Relaxed structures from a DFT study of one Co atom on free-standing monolayer 1T-PtS2 with two S vacancies, one in each face and as close as they can be

They can include metastable forms and reference structures, such as a clean host or a free molecule. Learned potentials proposed many of the starting structures, and made any amorphous part.

A slab (CoPt16S30, net moment 1 μB), relaxed in r2SCAN+rVV10:
47
Lattice="14.0943 0 0 -7.0471 12.206 0 0 0 16" pbc="T T F"
S 0.888 2.508 6.446
S -0.904 5.629 6.533
S 4.451 2.545 6.605
S 11.484 2.513 6.617
S 2.667 5.615 6.578
S 9.638 5.67 6.648
S 0.903 8.662 6.59
S -0.929 11.709 6.624
S 7.959 2.546 6.665
S 6.198 5.649 6.677
S -2.691 8.684 6.664
S 4.471 8.689 6.725
S -4.532 11.675 6.658
S 2.81 11.69 6.667
S 7.829 8.838 6.814
Pt 7.404 11.289 7.252
Pt -0.79 1.451 7.708
Pt 2.598 1.514 7.717
Pt 0.868 4.554 7.735
Pt -2.643 4.595 7.811
Pt -0.88 7.645 7.827
Pt 0.917 10.7 7.825
Pt 6.161 1.529 7.888
Pt 9.774 1.524 7.9
Pt 4.397 4.568 7.855
Pt 7.936 4.592 7.92
Pt 2.656 7.641 7.861
Pt -2.692 10.693 7.921
Pt 6.147 7.647 8.027
Pt -4.415 7.691 7.972
Pt 4.535 10.696 7.998
S -0.855 3.504 8.948
S 2.581 3.516 9.009
S 0.861 6.579 9.048
S 7.962 0.51 9.105
S 11.63 0.528 9.108
S 4.314 0.551 9.101
S 6.157 3.559 9.136
S 9.733 3.572 9.122
S -2.623 6.592 9.073
S 4.361 6.559 9.142
S -0.834 9.688 9.075
S 2.587 9.65 9.13
S 7.941 6.608 9.219
Co 7.931 10.23 9.309
S -4.091 9.51 9.48
S 5.881 9.465 9.554

A slab (CoPt16S30, net moment 3 μB), relaxed in r2SCAN+rVV10:
47
Lattice="14.0943 0 0 -7.0471 12.206 0 0 0 16" pbc="T T F"
S 0.843 2.464 6.733
S 7.935 2.543 6.75
S 11.413 2.528 6.71
S 4.471 2.583 6.693
S -0.888 5.58 6.689
S 2.645 5.59 6.721
S 6.168 5.604 6.749
S 9.685 5.594 6.736
S 7.894 8.623 6.71
S -2.661 8.651 6.689
S 0.891 8.654 6.687
S -4.494 11.707 6.733
S -0.885 11.704 6.721
S 4.446 8.703 6.75
S 2.711 11.707 6.75
Pt 2.633 1.522 7.943
Pt 0.866 4.55 7.938
Pt -0.883 7.63 7.925
Pt 2.655 7.646 7.948
Pt -2.675 10.685 7.938
Pt 0.9 10.686 7.948
Pt 6.163 1.526 7.983
Pt 9.707 1.522 8.006
Pt 13.213 1.465 8.02
Pt 4.401 4.578 7.983
Pt 7.93 4.58 7.991
Pt 11.455 4.561 7.96
Pt 6.169 7.649 8.006
Pt 9.676 7.644 7.96
Pt 4.459 10.714 8.05
Pt 7.873 10.713 8.019
S 4.372 0.5 9.207
S 7.93 0.496 9.229
S -0.875 3.539 9.184
S 2.617 3.539 9.207
S 6.164 3.561 9.236
S 9.699 3.565 9.238
S -2.633 6.619 9.193
S 0.871 6.61 9.177
S 4.392 6.623 9.229
S 7.935 6.62 9.238
S -4.422 9.682 9.183
S -0.889 9.658 9.177
S 2.619 9.652 9.206
Co 0.924 0.535 9.313
S 11.489 0.505 9.258
S 6.18 9.7 9.258

A slab (CoPt16S30, net moment 1 μB), relaxed in r2SCAN+rVV10:
47
Lattice="14.0943 0 0 -7.0471 12.206 0 0 0 16" pbc="T T F"
S 0.815 2.344 6.589
S 4.466 2.578 6.601
S 2.638 5.539 6.577
S -0.896 5.572 6.636
S 9.709 5.566 6.65
S 0.872 8.647 6.559
S -2.653 8.653 6.579
S 4.445 8.687 6.59
S 7.896 8.758 6.645
S -4.433 11.701 6.581
S -0.878 11.714 6.601
S 2.667 11.717 6.602
S 11.538 2.493 6.724
S 7.941 2.564 6.653
S 6.154 5.605 6.67
Pt 13.132 0.923 7.449
Pt 2.63 1.444 7.811
Pt -0.891 7.639 7.83
Pt 2.648 7.626 7.796
Pt -4.426 7.67 7.838
Pt -2.663 10.686 7.817
Pt 0.891 10.681 7.827
Pt -6.194 10.864 7.841
Pt 6.163 1.526 7.879
Pt 9.706 1.529 7.889
Pt -2.616 4.562 7.945
Pt 0.863 4.592 7.865
Pt 4.396 4.568 7.885
Pt 7.929 4.594 7.905
Pt 6.183 7.699 7.884
Pt 4.396 10.692 7.899
S 11.533 0.481 9.023
Co 0.449 2.207 8.974
S 4.372 0.494 9.083
S 7.933 0.491 9.105
S 6.158 3.564 9.142
S 0.899 6.63 9.052
S 4.395 6.637 9.09
S -2.672 6.671 9.097
S 7.935 6.659 9.127
S 2.623 9.622 9.052
S -4.386 9.686 9.097
S -0.879 9.66 9.08
S 6.201 9.793 9.081
S 2.573 3.476 9.166
S 9.689 3.555 9.158
S -0.843 3.924 9.441

A slab (CoPt16S30, net moment 3 μB), relaxed in r2SCAN+rVV10:
47
Lattice="14.0943 0 0 -7.0471 12.206 0 0 0 16" pbc="T T F"
S 0.888 8.682 6.75
Pt 6.207 12.003 6.692
S 0.786 2.425 6.835
S 4.416 2.591 6.787
S 7.917 2.594 6.794
S 11.418 2.592 6.768
S -0.894 5.611 6.768
S 2.616 5.588 6.779
S 6.148 5.648 6.805
S 9.666 5.637 6.78
S -2.641 8.678 6.758
S 4.427 8.737 6.794
S 7.915 8.721 6.82
S -4.424 11.731 6.768
S -0.873 11.745 6.769
S 2.684 11.763 6.783
Pt 2.6 1.51 7.996
Pt 6.151 1.562 8.037
Pt 9.708 1.581 8.038
Pt -2.658 4.615 8.028
Pt 0.845 4.566 8.019
Pt 4.377 4.594 8.044
Pt 7.911 4.625 8.045
Pt -4.412 7.678 8.019
Pt -0.876 7.661 8.005
Pt 2.651 7.662 7.993
Pt 6.172 7.707 8.05
Pt -6.122 10.744 8.021
Pt -2.638 10.715 8.001
Pt 0.901 10.724 8.002
Co -0.93 1.725 8.065
Pt 4.43 10.776 8.057
S 0.886 6.628 9.234
S -0.864 9.695 9.248
S 4.367 0.531 9.259
S 7.929 0.542 9.269
S 11.518 0.607 9.253
S 2.593 3.53 9.266
S -0.926 3.602 9.308
S 6.151 3.596 9.294
S 9.677 3.612 9.284
S -2.649 6.668 9.26
S 4.398 6.655 9.264
S 7.926 6.668 9.292
S -4.376 9.713 9.273
S 2.632 9.683 9.259
S 6.2 9.792 9.276

A slab (CoPt16S30, net moment 1 μB), relaxed in r2SCAN+rVV10:
47
Lattice="14.0943 0 0 -7.0471 12.206 0 0 0 16" pbc="T T F"
S -2.644 8.634 6.538
S -4.446 11.734 6.47
S 4.402 2.572 6.615
S 9.716 5.538 6.646
S 2.625 5.55 6.585
S 0.886 8.672 6.568
S 7.916 8.712 6.621
S 4.475 8.789 6.627
S -0.873 11.722 6.58
S 0.758 2.424 6.699
S 7.973 2.55 6.676
S -0.893 5.562 6.657
S 6.184 5.619 6.652
S 2.691 11.746 6.708
S 11.546 2.396 6.809
Pt 13.498 0.767 7.396
Pt 2.594 1.512 7.736
Pt -6.19 10.803 7.735
Pt -4.403 7.64 7.817
Pt -0.877 7.646 7.821
Pt 2.664 7.652 7.786
Pt -2.684 10.697 7.75
Pt 0.884 10.692 7.849
Pt 6.139 1.532 7.86
Pt 0.858 4.55 7.906
Pt 4.393 4.58 7.868
Pt 7.929 4.59 7.914
Pt 6.193 7.71 7.88
Pt 9.66 1.506 8.016
Pt -2.619 4.591 7.969
Pt 4.469 10.776 7.968
S 4.33 0.491 9.028
Co 12.174 2.142 9.028
S -4.446 9.72 8.971
S 7.847 0.496 9.144
S 2.621 3.492 9.09
S 6.146 3.568 9.134
S -2.653 6.679 9.09
S 0.922 6.674 9.061
S 4.404 6.65 9.072
S 7.942 6.653 9.118
S 2.578 9.608 9.109
S -0.923 9.676 9.051
S 6.247 9.802 9.092
S 9.683 3.587 9.247
S 11.145 0.299 9.53
S -0.819 3.949 9.473

A slab (CoPt16S30, net moment 3 μB), relaxed in r2SCAN+rVV10:
47
Lattice="14.0943 0 0 -7.0471 12.206 0 0 0 16" pbc="T T F"
S 7.766 2.6 6.497
S 11.311 2.653 6.522
S 6.098 5.597 6.533
S 9.642 5.621 6.547
S -2.671 8.665 6.535
S 4.401 2.553 6.572
S -0.93 5.602 6.601
S 2.567 5.576 6.59
S 0.872 8.674 6.565
S 4.396 8.736 6.608
S 7.884 8.653 6.551
S -4.512 11.725 6.567
S -0.882 11.711 6.586
S 2.786 11.72 6.706
S 0.737 2.418 6.764
Pt 9.59 1.591 7.745
Pt 2.597 1.541 7.766
Pt 6.125 1.534 7.836
Pt 4.348 4.575 7.818
Pt 7.856 4.597 7.776
Pt 11.377 4.656 7.847
Pt 6.147 7.635 7.809
Pt -0.904 7.663 7.804
Pt 2.623 7.653 7.82
Pt 9.652 7.659 7.791
Pt -2.695 10.702 7.782
Pt 0.902 10.703 7.83
Pt 7.871 10.704 7.827
Pt 0.81 4.553 7.864
Pt 4.506 10.673 8.04
Pt -0.036 0.934 8.359
Co 11.899 2.131 8.571
S 7.9 6.617 9.043
S -4.455 9.7 9.002
S -0.908 9.698 9.037
S 4.338 0.505 9.059
S 7.942 0.538 9.064
S 2.597 3.533 9.074
S 6.12 3.582 9.06
S 9.611 3.588 9.085
S 0.85 6.642 9.061
S 4.378 6.619 9.058
S -2.68 6.697 9.077
S 6.256 9.589 9.124
S 2.628 9.665 9.083
S -0.941 3.791 9.28
S 12.197 0.188 9.503

A slab (CoPt16S30, net moment 3 μB), relaxed in r2SCAN+rVV10:
47
Lattice="14.0943 0 0 -7.0471 12.206 0 0 0 16" pbc="T T F"
S 0.863 2.508 6.742
S -4.446 11.703 6.742
Co 6.119 11.672 6.687
S 11.466 2.527 6.817
S 4.424 2.556 6.794
S 7.932 2.55 6.823
S -0.892 5.588 6.762
S 2.651 5.585 6.771
S 6.173 5.598 6.823
S 9.676 5.59 6.807
S -2.656 8.643 6.763
S 0.879 8.647 6.764
S 4.427 8.669 6.793
S 7.919 8.67 6.817
S -0.887 11.713 6.771
S 2.672 11.709 6.793
Pt -0.83 1.494 7.98
Pt 2.585 1.495 7.95
Pt -2.632 4.565 8.041
Pt 0.874 4.559 7.994
Pt -4.412 7.648 8.041
Pt -0.887 7.628 8.01
Pt 2.642 7.63 8.016
Pt -6.17 10.744 7.98
Pt -2.664 10.687 7.994
Pt 0.88 10.682 8.017
Pt 6.143 1.523 8.052
Pt 9.719 1.524 8.062
Pt 4.388 4.562 8.052
Pt 7.926 4.579 8.076
Pt 6.177 7.658 8.062
Pt 4.41 10.686 8.058
S 4.332 0.501 9.25
S 2.598 3.505 9.25
S 7.929 0.504 9.279
S 11.537 0.501 9.267
S -0.851 3.585 9.29
S 6.152 3.555 9.313
S 9.704 3.558 9.311
S -2.642 6.614 9.265
S 0.875 6.604 9.25
S 4.398 6.618 9.279
S 7.931 6.629 9.311
S 2.573 9.625 9.306
S -4.37 9.68 9.291
S -0.892 9.666 9.25
S 6.2 9.744 9.268

A slab (CoPt16S30, net moment 1 μB), relaxed in r2SCAN+rVV10:
47
Lattice="14.0943 0 0 -7.0471 12.206 0 0 0 16" pbc="T T F"
S 0.867 2.519 6.578
S 11.529 2.463 6.642
S 4.462 2.583 6.601
S -0.883 5.586 6.577
S 2.656 5.592 6.599
S 9.672 5.629 6.648
S -2.671 8.648 6.636
S 0.876 8.641 6.557
S 4.432 8.662 6.601
S -4.609 11.741 6.589
S -0.933 11.725 6.576
S 2.695 11.715 6.588
S 7.928 2.53 6.668
S 6.189 5.599 6.651
S 7.927 8.751 6.726
Pt 7.368 10.917 7.453
Pt -0.739 1.413 7.837
Pt 2.563 1.559 7.809
Pt -2.619 4.542 7.836
Pt 0.873 4.559 7.814
Pt -0.878 7.618 7.829
Pt 2.646 7.641 7.826
Pt 0.879 10.69 7.795
Pt 6.152 1.527 7.884
Pt 9.755 1.509 7.881
Pt 4.401 4.579 7.877
Pt 7.94 4.574 7.904
Pt 6.175 7.646 7.888
Pt -4.405 7.663 7.945
Pt -2.64 10.66 7.865
Pt 4.407 10.673 7.898
S 6.18 9.752 9.024
Co -4.909 11.494 8.976
S 7.943 0.492 9.089
S 11.578 0.479 9.079
S 2.611 3.542 9.08
S 9.731 3.547 9.125
S -0.854 3.567 9.093
S 6.163 3.555 9.141
S -2.607 6.559 9.095
S 0.877 6.617 9.077
S 4.39 6.629 9.103
S -0.857 9.671 9.052
S 2.593 9.669 9.051
S 4.294 0.494 9.166
S 7.921 6.617 9.157
S -4.071 9.516 9.443

A slab (CoPt16S30, net moment 3 μB), relaxed in r2SCAN+rVV10:
47
Lattice="14.0943 0 0 -7.0471 12.206 0 0 0 16" pbc="T T F"
S 0.77 2.526 6.732
S 11.384 2.572 6.699
S -0.944 5.607 6.743
S 7.85 8.627 6.745
S -2.712 8.652 6.732
S 0.828 8.655 6.727
S -4.546 11.718 6.74
S 2.652 11.714 6.742
S 7.865 2.537 6.782
S 4.371 2.551 6.758
S 2.58 5.591 6.757
S 6.102 5.586 6.773
S 9.626 5.603 6.766
S 4.373 8.673 6.757
S -0.943 11.707 6.761
Co -1.004 1.754 7.907
Pt 2.532 1.533 7.961
Pt 6.102 1.519 8.029
Pt 9.676 1.538 7.991
Pt 0.804 4.571 7.991
Pt 4.332 4.568 8.018
Pt 7.868 4.575 8.016
Pt 11.401 4.582 8.001
Pt -0.939 7.645 7.982
Pt 2.592 7.644 7.984
Pt 6.107 7.633 8.017
Pt 9.628 7.639 8.004
Pt -2.737 10.694 7.973
Pt 0.851 10.694 7.976
Pt 4.404 10.704 8.002
Pt 7.833 10.665 7.985
S 11.591 0.553 9.128
S 4.287 0.513 9.231
S 7.908 0.506 9.246
S 2.545 3.536 9.239
S -2.694 6.626 9.243
S 0.82 6.627 9.232
S -4.493 9.695 9.196
S -0.943 9.685 9.219
S 2.581 9.672 9.22
S 6.118 9.699 9.236
Pt 0.554 0.625 9.301
S -0.928 3.615 9.296
S 6.103 3.558 9.269
S 9.648 3.559 9.25
S 4.335 6.618 9.252
S 7.872 6.615 9.263
